Relaxed structures from a DFT study of the N vacancy at the threading screw (c-type) dislocation in GaN (P63mc)

They can include metastable forms and reference structures, such as a clean host or a free molecule. Learned potentials proposed many of the starting structures, and made any amorphous part.

The defect in the dipole's cell (Ga336N335, charge -3), relaxed in r2SCAN:
671
Lattice="17.5781 -19.2567 2.5678 20.6375 19.2567 -2.5087 0 0 10.3674" pbc="T T T"
N 15.39 13.296 -1.351
N 16.967 10.537 -1.32
N 23.314 10.562 -1.299
N 24.904 13.322 -1.283
N 20.142 10.551 -1.231
N 18.561 13.305 -1.16
N 21.732 13.32 -1.144
N 23.313 16.086 -0.974
Ga 13.745 8.712 -0.91
Ga 26.523 8.714 -0.894
N 20.153 16.076 -0.919
Ga 15.344 11.458 -0.778
Ga 15.338 5.957 -0.655
Ga 24.913 5.981 -0.697
Ga 16.937 8.707 -0.673
Ga 23.327 8.724 -0.669
Ga 24.93 11.467 -0.728
Ga 20.133 8.715 -0.592
Ga 18.538 11.456 -0.599
Ga 21.733 11.466 -0.586
Ga 18.535 5.966 -0.51
Ga 21.728 5.974 -0.522
Ga 16.945 14.199 -0.535
Ga 23.331 14.215 -0.495
Ga 23.316 3.231 -0.375
Ga 20.137 14.208 -0.435
Ga 16.945 3.216 -0.331
Ga 20.133 3.224 -0.292
N 4.252 3.244 -0.246
Ga 18.562 16.954 -0.199
Ga 21.729 16.961 -0.202
Ga 12.195 0.465 0.025
Ga 15.375 0.468 -0.011
Ga 18.553 0.47 -0.009
Ga 21.719 0.478 -0.019
N 32.798 3.184 0.035
N 7.493 3.236 0.055
N 9.265 0.385 0.234
Ga 2.638 2.289 0.243
Ga 23.352 -2.264 0.342
Ga 5.831 2.29 0.356
Ga 34.454 2.254 0.415
Ga 13.821 -2.287 0.48
Ga 26.536 -2.271 0.549
N 31.222 5.948 0.471
N 9.051 5.962 0.499
N 29.558 3.184 0.628
Ga 24.981 -5.013 0.741
Ga 31.221 2.181 0.69
N 10.62 8.72 0.693
N 29.656 8.722 0.731
N 8.952 -3.155 0.779
N 10.735 3.225 0.802
N 7.434 -5.935 0.923
Ga 12.242 -5.031 0.907
Ga 10.635 -2.247 0.939
Ga 9.051 2.391 0.865
Ga 7.396 5.04 0.869
Ga 32.855 4.985 0.855
N 28.056 5.965 0.912
N 12.22 5.957 0.972
N 13.789 8.714 1.046
Ga 10.65 -7.785 1.141
Ga 8.987 7.794 1.145
N 26.483 8.731 1.062
Ga 28.135 -4.969 1.15
N 15.386 11.462 1.177
N 24.901 11.494 1.228
N 5.824 -3.172 1.324
N 31.481 -3.182 1.291
N 26.408 3.257 1.28
Ga 29.694 4.985 1.296
N 15.365 5.932 1.302
N 24.868 5.99 1.255
N 16.957 8.7 1.281
N 23.3 8.734 1.284
Ga 29.736 -7.765 1.447
Ga 9.067 -4.994 1.365
N 13.796 3.144 1.439
Ga 10.581 5.035 1.388
N 18.539 5.943 1.445
N 21.711 5.959 1.432
N 20.13 8.713 1.361
N 18.552 11.467 1.355
N 21.723 11.483 1.368
N 16.981 14.226 1.422
Ga 7.481 -7.783 1.498
Ga 12.16 7.801 1.538
Ga 28.113 7.79 1.535
N 20.144 14.234 1.519
N 23.315 14.249 1.46
N 34.599 -3.191 1.566
N 27.872 0.479 1.638
N 16.96 3.173 1.626
N 23.29 3.201 1.58
Ga 31.333 -5.017 1.736
N 7.17 -0.377 1.669
N 20.129 3.188 1.663
Ga 13.747 10.559 1.658
Ga 26.525 10.558 1.716
Ga 5.884 -5.039 1.791
Ga 30.159 -1.724 1.802
N 4.181 -0.395 1.817
Ga 28.012 2.295 1.789
Ga 26.495 5.083 1.787
Ga 15.338 7.794 1.846
Ga 24.917 7.822 1.839
N 18.571 16.991 1.756
N 21.73 16.999 1.753
Ga 7.406 -2.258 1.894
N 1.057 -0.414 1.874
N 33.031 -0.393 1.914
N 15.4 0.396 1.945
N 18.56 0.421 1.947
N 21.714 0.429 1.938
N 24.837 0.425 1.878
Ga 13.745 5.034 1.87
Ga 16.94 10.54 1.909
Ga 23.33 10.563 1.932
Ga 15.354 13.283 1.878
Ga 24.934 13.312 1.946
N 36.134 -0.417 1.956
N 12.246 0.288 1.981
Ga 18.535 7.798 2.001
Ga 21.73 7.808 1.998
Ga 20.136 10.549 2
Ga 12.226 2.222 2.056
Ga 16.94 5.047 2.096
Ga 23.323 5.064 2.061
Ga 18.542 13.289 2.069
Ga 21.737 13.301 2.086
Ga 4.264 -2.283 2.2
N 20.186 -2.329 2.241
Ga 33.007 -2.304 2.218
Ga 24.912 2.314 2.215
N 2.629 2.351 2.199
Ga 20.134 5.055 2.153
N 15.402 -16.034 2.328
N 18.616 -16.023 2.264
N 17.003 -2.34 2.269
N 23.379 -2.325 2.305
Ga 8.812 0.348 2.309
Ga 15.373 2.291 2.315
N 5.808 2.38 2.305
Ga 20.144 16.038 2.313
Ga 23.335 16.053 2.255
N 13.831 -2.366 2.431
Ga 18.551 2.302 2.385
Ga 21.732 2.309 2.366
N 34.467 2.343 2.376
N 17.001 -13.294 2.511
N 20.213 -13.284 2.514
N 18.604 -5.077 2.473
N 21.802 -5.069 2.511
N 26.615 -2.328 2.533
N 18.605 -10.553 2.606
N 17.005 -7.821 2.626
N 20.208 -7.811 2.607
N 15.413 -5.088 2.579
Ga 26.493 -0.396 2.594
Ga 2.623 0.462 2.605
Ga 5.731 0.475 2.591
N 13.783 -13.309 2.662
N 23.426 -13.283 2.69
N 15.398 -10.564 2.686
N 21.814 -10.544 2.679
N 23.412 -7.798 2.74
N 25.006 -5.048 2.702
Ga 16.99 -0.455 2.692
Ga 20.154 -0.447 2.681
Ga 23.315 -0.432 2.685
Ga 34.552 0.444 2.736
Ga 37.695 0.454 2.694
N 31.236 2.376 2.665
Ga 17.019 -16.976 2.822
N 13.808 -7.826 2.794
Ga 13.838 -0.462 2.754
Ga 31.413 0.448 2.772
N 8.96 2.271 2.819
N 7.424 5.066 2.823
N 32.849 5.064 2.811
N 12.196 -10.552 2.91
N 25.017 -10.539 2.91
N 12.23 -5.097 2.86
N 10.679 -2.425 2.899
N 26.61 -7.775 3.023
Ga 18.606 -3.205 2.964
Ga 21.792 -3.192 2.987
Ga 4.209 3.216 2.981
Ga 15.413 -14.236 3.137
Ga 18.608 -14.222 3.068
Ga 21.797 -14.216 3.149
N 10.61 -7.781 3.098
N 28.225 -4.99 3.124
Ga 15.438 -3.217 3.062
Ga 25.001 -3.154 3.137
Ga 10.719 -0.537 3.11
N 9.033 7.777 3.103
Ga 17.014 -11.478 3.24
Ga 20.203 -11.464 3.239
Ga 17.024 -5.968 3.197
Ga 20.207 -5.953 3.168
Ga 32.868 3.175 3.248
Ga 15.426 -8.732 3.34
Ga 18.613 -8.716 3.252
Ga 21.801 -8.701 3.313
Ga 23.398 -5.932 3.285
N 9.012 -4.999 3.326
Ga 7.38 3.185 3.269
N 10.628 4.982 3.349
N 29.64 5.032 3.257
Ga 13.82 -11.491 3.39
Ga 23.388 -11.458 3.398
N 29.787 -7.771 3.405
Ga 13.85 -5.984 3.381
Ga 12.301 -3.246 3.364
Ga 24.984 -8.69 3.525
N 7.435 -7.761 3.456
N 12.205 7.762 3.496
N 28.069 7.793 3.493
Ga 12.236 -8.722 3.57
Ga 26.579 -5.904 3.569
Ga 28.241 -3.113 3.619
N 13.792 10.537 3.614
Ga 10.644 -11.493 3.678
Ga 10.656 -5.945 3.727
N 31.412 -5.037 3.688
N 29.954 -2.223 3.655
N 27.927 2.4 3.729
N 26.436 5.09 3.743
Ga 8.981 5.937 3.723
Ga 31.287 5.928 3.697
N 26.489 10.561 3.672
N 5.85 -4.986 3.75
Ga 29.664 3.183 3.84
N 13.793 4.992 3.828
N 15.374 7.771 3.802
N 24.884 7.822 3.794
N 15.382 13.308 3.831
Ga 9.064 -8.709 3.9
Ga 28.152 -8.69 3.862
N 7.434 -2.176 3.854
Ga 10.573 8.715 3.92
N 16.964 10.542 3.863
N 23.31 10.569 3.886
N 24.901 13.325 3.902
Ga 29.742 -5.927 4.036
Ga 9.084 -3.172 3.983
N 12.243 2.178 4.001
Ga 10.57 3.148 3.998
N 23.292 5.047 4.016
N 18.547 7.786 3.955
N 21.718 7.801 3.952
Ga 29.703 8.705 3.958
N 20.138 10.556 3.954
N 18.55 13.315 4.024
N 21.726 13.325 4.041
N 16.96 5.017 4.051
N 20.129 5.032 4.107
Ga 28.11 5.954 4.137
Ga 7.482 -5.94 4.15
N 33.024 -2.254 4.173
N 4.265 -2.236 4.156
N 24.857 2.292 4.175
Ga 12.153 5.943 4.199
N 23.302 16.089 4.211
N 15.378 2.248 4.269
N 18.548 2.266 4.34
N 21.711 2.276 4.321
Ga 13.747 8.712 4.274
Ga 26.523 8.718 4.289
N 20.126 16.082 4.268
Ga 31.384 -3.239 4.448
Ga 15.341 11.463 4.407
Ga 5.905 -3.182 4.55
N 5.858 0.535 4.523
Ga 26.465 3.299 4.528
Ga 15.339 5.957 4.529
Ga 24.905 6.002 4.491
Ga 16.936 8.71 4.511
Ga 23.322 8.732 4.516
Ga 24.928 11.47 4.457
N 16.967 -0.493 4.647
N 20.144 -0.484 4.636
N 23.301 -0.477 4.641
N 26.412 -0.46 4.582
N 2.664 0.502 4.557
N 37.71 0.494 4.648
Ga 27.975 0.627 4.613
Ga 20.131 8.719 4.592
Ga 18.534 11.462 4.585
Ga 21.73 11.471 4.599
N 13.772 -0.513 4.71
Ga 29.912 -0.506 4.695
N 31.512 0.533 4.746
N 34.568 0.491 4.691
Ga 13.741 3.204 4.662
Ga 18.534 5.967 4.674
Ga 21.725 5.978 4.662
Ga 16.934 14.209 4.654
Ga 23.327 14.218 4.69
N 17.022 -16.916 4.779
Ga 34.541 -3.231 4.802
Ga 23.317 3.237 4.805
Ga 20.129 14.212 4.751
N 18.59 -3.231 4.919
N 21.794 -3.224 4.944
Ga 7.513 -0.407 4.908
N 4.254 3.243 4.938
Ga 16.947 3.216 4.853
Ga 20.137 3.224 4.891
N 18.61 -14.173 5.022
N 15.388 -3.239 5.018
Ga 18.519 16.954 4.985
Ga 21.712 16.962 4.983
N 15.412 -14.18 5.092
N 21.805 -14.164 5.103
N 20.208 -5.966 5.122
N 25.015 -3.21 5.098
Ga 1.081 -0.464 5.107
Ga 4.272 -0.452 5.052
N 10.466 -0.411 5.091
Ga 24.896 0.506 5.106
N 17.008 -11.445 5.194
N 20.21 -11.436 5.192
N 18.609 -8.706 5.205
N 17.002 -5.974 5.151
N 23.42 -5.957 5.243
Ga 32.995 -0.506 5.183
Ga 36.132 -0.478 5.192
Ga 12.197 0.465 5.209
Ga 15.378 0.468 5.173
Ga 18.56 0.47 5.176
Ga 21.734 0.481 5.17
N 7.494 3.235 5.239
N 32.847 3.229 5.21
N 13.804 -11.453 5.345
N 15.403 -8.713 5.295
N 21.816 -8.701 5.267
N 13.794 -5.972 5.338
N 12.165 -3.213 5.327
N 23.413 -11.444 5.352
N 9.265 0.384 5.419
Ga 2.642 2.289 5.427
Ga 18.611 -16.048 5.493
N 12.199 -8.712 5.526
N 25.018 -8.71 5.481
N 26.623 -5.954 5.527
Ga 17.003 -2.286 5.498
Ga 20.191 -2.28 5.468
Ga 23.386 -2.262 5.524
Ga 5.833 2.289 5.54
Ga 15.427 -16.059 5.553
N 10.609 -11.471 5.636
N 28.275 -3.175 5.624
Ga 34.478 2.266 5.598
Ga 17.013 -13.304 5.74
Ga 20.198 -13.293 5.743
N 10.592 -5.944 5.686
Ga 18.609 -5.037 5.703
Ga 21.801 -5.025 5.741
Ga 13.823 -2.286 5.663
Ga 26.587 -2.226 5.717
N 31.232 5.95 5.657
N 9.051 5.959 5.682
Ga 18.608 -10.545 5.836
N 28.203 -8.718 5.82
Ga 20.205 -7.785 5.837
Ga 15.424 -5.044 5.809
N 29.62 3.168 5.798
Ga 13.826 -13.316 5.888
Ga 23.381 -13.295 5.916
Ga 15.42 -10.556 5.915
Ga 21.796 -10.536 5.908
N 9.022 -8.707 5.857
Ga 17.017 -7.797 5.856
Ga 24.99 -5 5.934
Ga 31.309 2.227 5.881
N 10.62 8.712 5.876
N 29.656 8.719 5.915
Ga 13.831 -7.801 6.024
Ga 23.395 -7.774 5.968
N 29.806 -5.952 5.989
N 8.951 -3.154 5.963
Ga 9.052 2.389 6.049
N 10.736 3.224 5.987
Ga 32.875 5.006 6.045
Ga 12.236 -10.559 6.137
Ga 24.981 -10.541 6.136
N 7.434 -5.933 6.107
Ga 12.243 -5.03 6.091
Ga 10.635 -2.246 6.123
Ga 7.396 5.038 6.053
N 28.069 5.946 6.094
Ga 26.571 -7.765 6.246
N 12.221 5.954 6.155
N 13.792 8.707 6.23
N 26.488 8.722 6.245
Ga 10.651 -7.782 6.325
Ga 28.151 -4.987 6.327
Ga 8.986 7.79 6.329
N 31.379 -3.164 6.392
N 24.896 5.955 6.445
N 15.39 11.455 6.36
N 24.903 11.49 6.412
Ga 9.066 -4.992 6.549
N 5.82 -3.17 6.508
N 26.49 3.167 6.478
Ga 29.708 4.972 6.479
N 15.368 5.928 6.486
N 16.961 8.696 6.465
N 20.135 8.708 6.545
N 23.31 8.721 6.47
N 18.555 11.465 6.538
Ga 29.738 -7.77 6.635
N 13.8 3.142 6.623
Ga 10.582 5.033 6.572
N 18.545 5.939 6.629
N 21.723 5.949 6.617
N 21.727 11.479 6.552
N 16.982 14.223 6.606
N 23.316 14.247 6.644
Ga 7.481 -7.781 6.682
Ga 12.161 7.797 6.721
Ga 28.116 7.777 6.718
N 20.145 14.234 6.703
N 34.525 -3.173 6.758
Ga 29.712 -2.269 6.838
N 29.583 -0.311 6.807
N 28.224 0.288 6.794
N 16.966 3.17 6.81
N 20.144 3.182 6.847
N 23.324 3.18 6.763
Ga 13.752 10.55 6.843
Ga 31.323 -5.024 6.906
N 7.167 -0.376 6.853
Ga 26.526 10.551 6.899
N 18.562 16.991 6.935
N 21.727 16.998 6.936
Ga 5.882 -5.037 6.976
N 4.173 -0.394 7.002
Ga 28.126 2.219 6.951
Ga 26.528 5.034 6.975
Ga 15.341 7.79 7.03
Ga 24.929 7.801 7.023
Ga 7.403 -2.257 7.079
N 1.034 -0.413 7.061
N 32.857 -0.402 7.144
N 36.076 -0.417 7.146
N 15.407 0.395 7.129
N 18.578 0.419 7.131
N 21.764 0.424 7.124
N 24.984 0.396 7.069
Ga 13.747 5.033 7.054
Ga 16.944 10.536 7.093
Ga 23.335 10.555 7.115
Ga 15.356 13.276 7.063
Ga 24.935 13.31 7.129
N 12.249 0.287 7.165
Ga 12.228 2.222 7.24
Ga 23.335 5.049 7.246
Ga 18.539 7.794 7.185
Ga 21.735 7.801 7.182
Ga 20.139 10.546 7.184
Ga 16.944 5.045 7.28
Ga 20.14 5.05 7.337
Ga 18.544 13.287 7.254
Ga 21.738 13.299 7.27
N 18.623 -16.021 7.448
Ga 4.257 -2.283 7.385
N 20.196 -2.329 7.423
Ga 32.889 -2.309 7.419
N 2.623 2.349 7.383
Ga 24.944 2.29 7.415
Ga 23.333 16.052 7.437
N 15.421 -16.025 7.51
N 17.008 -2.339 7.452
N 23.399 -2.332 7.48
Ga 8.81 0.348 7.494
Ga 15.377 2.29 7.499
N 5.805 2.38 7.489
Ga 20.138 16.04 7.494
N 13.834 -2.366 7.614
Ga 18.559 2.3 7.57
Ga 21.75 2.304 7.553
N 34.44 2.331 7.555
N 17.007 -13.29 7.695
N 20.215 -13.283 7.698
N 18.607 -5.075 7.657
N 21.806 -5.067 7.695
N 26.635 -2.383 7.684
N 13.797 -13.293 7.846
N 18.607 -10.551 7.789
N 17.007 -7.818 7.81
N 20.209 -7.809 7.791
N 15.415 -5.087 7.763
Ga 2.61 0.46 7.788
Ga 5.725 0.474 7.775
N 23.425 -13.285 7.873
N 15.402 -10.558 7.87
N 21.814 -10.545 7.862
N 23.41 -7.802 7.922
N 25.009 -5.06 7.889
Ga 13.842 -0.463 7.937
Ga 17 -0.454 7.875
Ga 26.62 -0.469 7.857
Ga 20.18 -0.447 7.864
Ga 23.382 -0.439 7.863
Ga 31.184 0.415 7.949
Ga 34.459 0.43 7.912
Ga 37.659 0.449 7.878
N 31.202 2.334 7.857
Ga 17.029 -16.974 8.007
N 13.809 -7.824 7.978
N 12.231 -5.097 8.043
N 8.959 2.27 8.003
N 32.836 5.038 8.003
N 7.422 5.064 8.006
N 12.198 -10.549 8.095
N 25.014 -10.547 8.092
Ga 18.612 -3.203 8.147
N 10.68 -2.425 8.082
N 26.602 -7.8 8.2
Ga 15.44 -3.215 8.245
Ga 21.801 -3.188 8.17
Ga 4.204 3.213 8.165
Ga 15.421 -14.231 8.322
Ga 18.611 -14.221 8.252
Ga 21.797 -14.217 8.333
N 10.609 -7.781 8.282
N 28.219 -5.088 8.268
Ga 25.003 -3.164 8.332
Ga 10.72 -0.537 8.293
N 9.031 7.773 8.287
Ga 17.016 -11.475 8.424
Ga 20.203 -11.464 8.423
Ga 18.613 -8.714 8.436
Ga 17.026 -5.966 8.381
Ga 20.209 -5.951 8.352
Ga 32.832 3.141 8.441
N 29.626 5.006 8.443
Ga 15.428 -8.728 8.525
Ga 21.799 -8.703 8.497
Ga 23.397 -5.937 8.472
N 9.012 -4.999 8.51
Ga 12.302 -3.246 8.547
Ga 7.378 3.184 8.452
N 10.627 4.981 8.533
Ga 13.826 -11.482 8.575
Ga 23.386 -11.462 8.581
N 7.436 -7.763 8.64
N 29.791 -7.79 8.593
Ga 13.851 -5.983 8.565
Ga 24.978 -8.703 8.709
N 12.205 7.76 8.68
N 28.067 7.784 8.675
Ga 12.237 -8.72 8.754
Ga 26.572 -5.941 8.768
N 29.922 -2.397 8.755
N 13.79 10.536 8.799
Ga 10.646 -11.492 8.863
Ga 10.656 -5.945 8.911
N 31.416 -5.054 8.863
N 5.85 -4.987 8.934
Ga 28.168 -3.247 8.859
N 27.925 2.233 8.908
N 26.447 5.045 8.924
Ga 8.98 5.935 8.907
Ga 31.274 5.912 8.881
N 26.49 10.556 8.855
Ga 28.151 -8.699 9.047
N 7.434 -2.176 9.038
Ga 29.604 3.16 9.047
N 13.793 4.991 9.011
N 15.373 7.771 8.986
N 24.89 7.805 8.976
Ga 9.064 -8.712 9.084
N 18.548 7.783 9.138
N 21.721 7.796 9.135
Ga 10.573 8.712 9.103
Ga 29.701 8.699 9.141
Ga 29.744 -5.947 9.225
Ga 9.084 -3.172 9.167
N 12.242 2.178 9.185
Ga 10.568 3.147 9.181
N 16.959 5.017 9.234
N 23.293 5.037 9.198
Ga 7.482 -5.941 9.334
N 4.264 -2.236 9.34
N 20.129 5.031 9.29
Ga 28.103 5.946 9.324
N 32.988 -2.276 9.364
N 24.846 2.266 9.362
Ga 12.152 5.942 9.382
N 15.376 2.248 9.452
N 18.544 2.266 9.523
N 21.705 2.275 9.505
Ga 31.349 -3.272 9.704
Ga 5.904 -3.182 9.733
N 2.659 0.501 9.74
N 5.857 0.536 9.707
Ga 26.486 3.236 9.703
N 26.337 -0.55 9.776
N 16.961 -0.494 9.829
N 20.13 -0.486 9.816
N 23.269 -0.49 9.808
N 37.696 0.491 9.829
Ga 13.739 3.204 9.846
N 13.77 -0.514 9.893
N 31.348 0.426 9.904
N 34.535 0.489 9.856
N 17.009 -16.921 9.964
Ga 34.529 -3.23 9.979
Ga 29.798 -0.836 9.978
N 18.58 -3.234 10.102
N 21.768 -3.23 10.125
Ga 7.512 -0.407 10.091
Ga 27.943 0.462 10.092
N 18.605 -14.178 10.206
N 15.384 -3.241 10.201
Ga 4.27 -0.451 10.235
N 15.403 -14.192 10.277
N 21.802 -14.167 10.286
N 16.998 -5.977 10.335
N 20.201 -5.97 10.306
N 24.944 -3.23 10.285
Ga 1.073 -0.463 10.287
Ga 32.938 -0.493 10.326
N 10.465 -0.411 10.274
Ga 24.864 0.483 10.295
N 17.004 -11.45 10.378
N 20.207 -11.44 10.376
N 18.605 -8.71 10.389
N 23.405 -5.971 10.427
Ga 36.108 -0.475 10.367
N 13.799 -11.464 10.531
N 23.408 -11.45 10.535
N 15.4 -8.718 10.479
N 21.81 -8.707 10.451
N 13.792 -5.974 10.522
N 12.164 -3.215 10.511
Ga 15.405 -16.073 10.738
Ga 18.602 -16.053 10.676
N 12.197 -8.717 10.711
N 25.008 -8.727 10.665
N 26.6 -5.995 10.721
N 28.068 -3.289 10.712
Ga 16.997 -2.287 10.682
Ga 20.177 -2.28 10.652
N 10.605 -11.483 10.82
Ga 17.006 -13.311 10.924
Ga 20.194 -13.296 10.927
N 10.592 -5.947 10.87
Ga 18.605 -5.039 10.886
Ga 21.793 -5.029 10.923
Ga 18.604 -10.549 11.019
N 9.021 -8.712 11.04
N 28.201 -8.724 11.005
Ga 17.014 -7.8 11.04
Ga 20.202 -7.789 11.02
Ga 15.422 -5.046 10.993
Ga 13.815 -13.33 11.073
Ga 23.378 -13.299 11.1
Ga 15.416 -10.563 11.1
Ga 21.792 -10.541 11.092
Ga 13.829 -7.804 11.208
Ga 23.39 -7.782 11.151
N 29.798 -5.941 11.184
Ga 12.231 -10.566 11.321
Ga 24.976 -10.55 11.321
Ga 26.561 -7.783 11.432
